Relaxed surfaces of Tl2CuAuO2 (F222)

Miller indices refer to the conventional cell with roughly a = 13.0 Å, b = 12.2 Å, c = 6.1 Å. A slab's termination, or an adsorbate's site, needn't be the most stable one. Unless it was free, the lattice is the bulk crystal's, which may come from another functional.

A (100) slab (4 Au, 4 Cu, 8 O and 8 Tl atoms), relaxed in r2SCAN+U:
24
Lattice="6.1191 0 0 -3.0596 6.1624 0 0 0 25.0083" pbc="T T F"
Tl 3.033 2.008 7.125
Tl 0.027 4.154 7.125
Cu 0 0 7.239
O 0.623 1.748 7.338
O 2.436 4.415 7.338
Au 0.054 1.794 9.294
Au 3.006 4.368 9.294
Tl 3.121 1.786 11.128
Tl -0.061 4.376 11.128
Cu 0 0 11.349
O -0.534 1.777 11.262
O 3.594 4.385 11.262
Cu 3.06 0 13.659
O 3.594 1.777 13.746
O -0.534 4.385 13.746
Tl -0.061 1.786 13.88
Tl 3.121 4.376 13.88
Au 3.006 1.794 15.715
Au 0.054 4.368 15.715
O 2.436 1.748 17.67
O 0.623 4.415 17.67
Cu 3.06 0 17.769
Tl 0.027 2.008 17.883
Tl 3.033 4.154 17.883

A (010) slab (4 Au, 4 Cu, 8 O and 8 Tl atoms), relaxed in r2SCAN+U:
24
Lattice="6.1191 0 0 -3.0596 6.5028 0 0 0 24.1523" pbc="T T F"
Tl 3.103 2.175 6.946
Tl -0.043 4.327 6.946
Au 0 0 7.324
O -0.65 1.937 7.371
O 3.71 4.565 7.371
Cu -0.154 2.028 9.142
Cu 3.213 4.475 9.142
Tl 2.929 1.87 10.679
Tl 0.13 4.633 10.679
Au 0 0 10.943
O 0.445 2.002 10.903
O 2.615 4.501 10.903
Au 3.06 0 13.21
O 2.615 2.002 13.249
O 0.445 4.501 13.249
Tl 0.13 1.87 13.473
Tl 2.929 4.633 13.473
Cu 3.213 2.028 15.01
Cu -0.154 4.475 15.01
Au 3.06 0 16.828
O 3.71 1.937 16.782
O -0.65 4.565 16.782
Tl -0.043 2.175 17.206
Tl 3.103 4.327 17.206

A (001) slab (8 Au, 8 Cu, 16 O and 16 Tl atoms), relaxed in r2SCAN+U with the first 24 atoms held:
48
Lattice="8.9588 0 0 0.4812 8.9459 0 0 0 24.6861" pbc="T T F"
O 2.069 4.401 10.26
O 7.371 4.545 10.26
Tl 0.145 2.609 10.774
Cu 3.23 3.061 10.813
Au 5.955 3.17 10.813
Au 3.485 5.776 10.813
Cu 6.21 5.885 10.813
Tl 9.295 6.337 10.774
Tl 2.613 0.005 10.852
Tl 6.827 8.941 10.852
O 4.506 1.829 11.367
O 4.934 7.117 11.367
O 2.651 0.072 13.319
O 6.789 8.874 13.319
Tl 4.575 1.864 13.834
Tl 4.865 7.082 13.834
Au 7.724 1.303 13.873
Cu 1.49 1.412 13.873
Tl 2.107 4.468 13.912
Tl 7.333 4.478 13.912
Cu 7.95 7.534 13.873
Au 1.716 7.643 13.873
O 0.214 2.644 14.427
O 9.226 6.302 14.427
O 2.775 0.048 7.685
O 6.665 8.898 7.685
Tl 4.579 1.827 7.817
Tl 2.065 4.477 7.78
Tl 7.375 4.468 7.78
Tl 4.861 7.118 7.817
Au 7.701 1.304 7.97
Cu 1.529 1.387 7.968
Au 1.739 7.642 7.97
Cu 7.911 7.558 7.968
O 0.236 2.67 8.303
O 9.204 6.276 8.303
O 2.042 4.381 16.383
O 7.398 4.565 16.383
Cu 3.252 3.021 16.718
Au 5.954 3.147 16.716
Au 3.486 5.799 16.716
Cu 6.188 5.925 16.718
Tl 6.31 0.002 16.869
Tl 9.097 2.651 16.906
Tl 0.343 6.295 16.906
Tl 3.13 8.944 16.869
O 4.523 1.704 17.001
O 4.917 7.242 17.001

A (111) slab (6 Au, 6 Cu, 12 O and 12 Tl atoms), relaxed in r2SCAN+U with the first 15 atoms held:
36
Lattice="6.8801 0 0 1.3606 7.0566 0 0 0 29.5575" pbc="T T F"
Tl 5.783 1.817 12.251
Tl 2.57 5.939 12.256
O 1.458 1.479 12.862
Tl 5.748 5.292 13.791
Cu 2.798 0.908 14.014
Au 1.191 3.11 14.076
O 4.139 0.482 15.227
O 0.965 4.732 15.309
Au 4.406 2.49 15.547
Cu 2.798 4.691 15.608
O 4.631 4.506 15.847
Tl 6.694 0.281 15.896
Tl 6.728 3.81 17.307
Tl 4.423 6.745 17.301
O 6.977 6.407 17.912
Tl 1.605 3.723 7.495
O 3.772 3.534 8.197
Tl 0.25 0.44 8.702
Cu 5.264 2.969 9.103
Au 3.777 5.279 9.224
O 6.808 2.57 10.066
Au 7.167 4.563 10.336
O 3.782 7.002 10.34
Cu 5.615 6.84 10.528
O 7.446 6.564 10.667
Tl 2.639 2.433 10.918
Tl 2.975 3.192 18.774
Cu 1.562 5.865 18.945
Au 5.293 0.938 19.181
O 3.061 5.463 19.983
Au 1.772 0.397 20.427
O 5.034 2.572 20.399
Cu 6.877 2.562 20.642
Tl 5.441 5.306 20.674
O 1.819 2.398 20.804
Tl 3.611 2.198 22.342
